Relaxed point defects in HfScFe4 (P63mc)

Each is one defect in a periodic cell, named by the atoms that it adds and removes. Nearby atoms may have rearranged, and its site needn't be the most stable one. Unless it was free, the lattice is the bulk crystal's, which may come from another functional.

One Sc vacancy (Fe32Hf8Sc7, net moment 58.6 μB), relaxed in r2SCAN:
47
Lattice="-4.9804 0 8.1254 -4.9804 0 -8.1254 4.9804 -8.6264 0" pbc="T T T"
Fe -2.491 -4.308 -8.113
Fe -1.251 -7.94 -6.112
Fe -2.52 -5.744 -6.103
Fe -3.75 -3.587 -6.094
Fe -4.98 -1.453 -6.101
Sc -2.48 -1.431 -4.561
Fe -2.518 -4.3 -4.059
Fe -4.98 -0.028 -4.066
Hf -2.35 -7.109 -3.611
Hf -4.98 -2.877 -3.554
Fe -1.251 -0.72 -2.054
Fe 0 -7.185 -1.998
Fe -3.743 -5.038 -2.014
Fe -1.241 -5.039 -2.003
Fe 1.241 -5.039 -2.003
Fe -2.492 -2.872 -2.033
Fe -6.228 -0.722 -2.031
Fe -3.733 -0.722 -2.031
Sc -2.505 -7.181 -0.519
Sc 2.505 -7.181 -0.519
Sc -4.98 -2.892 -0.498
Sc 0 -2.876 -0.536
Fe -2.49 -4.308 0.013
Fe -4.98 -0.005 0.009
Hf 0 -5.753 0.519
Hf -7.473 -1.436 0.502
Hf -2.488 -1.436 0.502
Hf -4.98 -5.753 0.703
Fe -3.73 -7.94 2.013
Fe -1.257 -7.901 2.035
Fe 1.257 -7.901 2.035
Fe -2.46 -5.744 2.022
Fe -6.248 -3.575 2.024
Fe -3.713 -3.575 2.024
Fe -1.23 -3.587 2.032
Fe -4.98 -1.45 2.036
Sc 0 -5.766 3.576
Sc -2.5 -1.431 3.565
Fe 0 -8.625 4.066
Fe -2.463 -4.3 4.067
Hf -2.631 -7.109 4.514
Hf -4.98 -3.039 4.508
Fe 0 -7.178 6.09
Fe -1.237 -5.038 6.112
Fe -2.488 -2.872 6.093
Fe -3.729 -0.72 6.072
Fe -4.98 -0.006 8.114

One Hf vacancy (Fe32Hf7Sc8, net moment 59.9 μB), relaxed in r2SCAN:
47
Lattice="-4.9804 0 8.1254 -4.9804 0 -8.1254 4.9804 -8.6264 0" pbc="T T T"
Fe -1.269 -7.977 -6.065
Fe -2.557 -5.745 -6.078
Fe -3.755 -3.585 -6.092
Fe -4.98 -1.462 -6.081
Sc 0 -5.757 -4.841
Sc -2.493 -1.437 -4.569
Fe -2.48 -4.308 -4.083
Fe -4.98 -0.005 -4.048
Hf -2.471 -7.182 -3.554
Hf -4.98 -2.877 -3.53
Fe -3.723 -5.033 -2.123
Fe -1.238 -5.046 -2.057
Fe 1.238 -5.046 -2.057
Fe 0 -7.18 -2.036
Fe -2.496 -2.873 -2.032
Fe -6.23 -0.721 -2.012
Fe -3.731 -0.721 -2.012
Fe -1.252 -0.718 -2.039
Sc 0 -2.879 -0.523
Sc -2.684 -7.081 -0.439
Sc 2.684 -7.081 -0.439
Sc -4.98 -3.099 -0.433
Fe -2.425 -4.282 -0.001
Fe 2.425 -4.282 -0.001
Fe 0 -0.073 0.008
Fe -4.98 0 -0.009
Hf 0 -5.777 0.468
Hf -7.453 -1.429 0.483
Hf -2.508 -1.429 0.483
Fe -1.254 -7.908 2.014
Fe 1.254 -7.908 2.014
Fe -2.424 -5.745 2.048
Fe -1.225 -3.585 2.033
Fe -6.267 -3.545 2.045
Fe -3.693 -3.545 2.045
Fe -4.98 -1.45 2.012
Fe -3.712 -7.977 2.061
Sc 0 -5.757 3.526
Sc -2.488 -1.437 3.556
Fe -2.5 -4.308 4.042
Fe -4.98 -0.016 4.038
Hf -4.98 -2.898 4.546
Hf -2.51 -7.182 4.572
Fe 0 -7.203 5.989
Fe -1.257 -5.033 6.003
Fe -2.485 -2.873 6.093
Fe -3.729 -0.718 6.087

One Fe vacancy (Fe31Hf8Sc8, net moment 54.8 μB), relaxed in r2SCAN:
47
Lattice="-4.9804 0 8.1254 -4.9804 0 -8.1254 4.9804 -8.6264 0" pbc="T T T"
Fe -1.243 -7.91 -6.163
Fe -4.98 -1.434 -6.161
Fe -2.485 -5.766 -6.089
Fe -3.743 -3.584 -6.089
Sc 0 -5.753 -4.578
Sc -2.488 -1.434 -4.574
Fe 0 -8.625 -4.124
Fe -2.489 -4.313 -4.061
Hf -2.487 -7.189 -3.551
Hf -4.98 -2.872 -3.57
Fe 0 -7.183 -2.041
Fe -3.739 -5.044 -2.031
Fe -1.235 -5.038 -2.028
Fe 1.235 -5.038 -2.028
Fe -2.481 -2.863 -2.032
Fe -6.235 -0.713 -2.042
Fe -3.725 -0.713 -2.042
Fe -1.247 -0.718 -1.972
Sc -2.46 -7.172 -0.496
Sc 2.46 -7.172 -0.496
Sc -4.98 -2.874 -0.527
Sc 0 -2.91 -0.495
Fe 0 -8.625 0.001
Fe -2.489 -4.314 0.003
Fe 2.489 -4.314 0.003
Hf 0 -5.751 0.517
Hf -4.98 -5.696 0.5
Hf -7.423 -1.465 0.501
Hf -2.538 -1.465 0.501
Fe -3.737 -7.91 1.963
Fe -1.255 -7.909 2.044
Fe 1.255 -7.909 2.044
Fe -2.496 -5.766 2.037
Fe -6.217 -3.59 2.031
Fe -3.744 -3.59 2.031
Fe -1.237 -3.584 2.036
Fe -4.98 -1.441 2.04
Sc 0 -5.755 3.564
Sc -2.492 -1.434 3.551
Fe -2.492 -4.313 4.064
Fe -4.98 -0.001 4.12
Hf -2.493 -7.189 4.574
Hf -4.98 -2.877 4.576
Fe -1.242 -5.044 6.095
Fe -2.499 -2.863 6.094
Fe 0 -7.187 6.152
Fe -3.733 -0.718 6.153
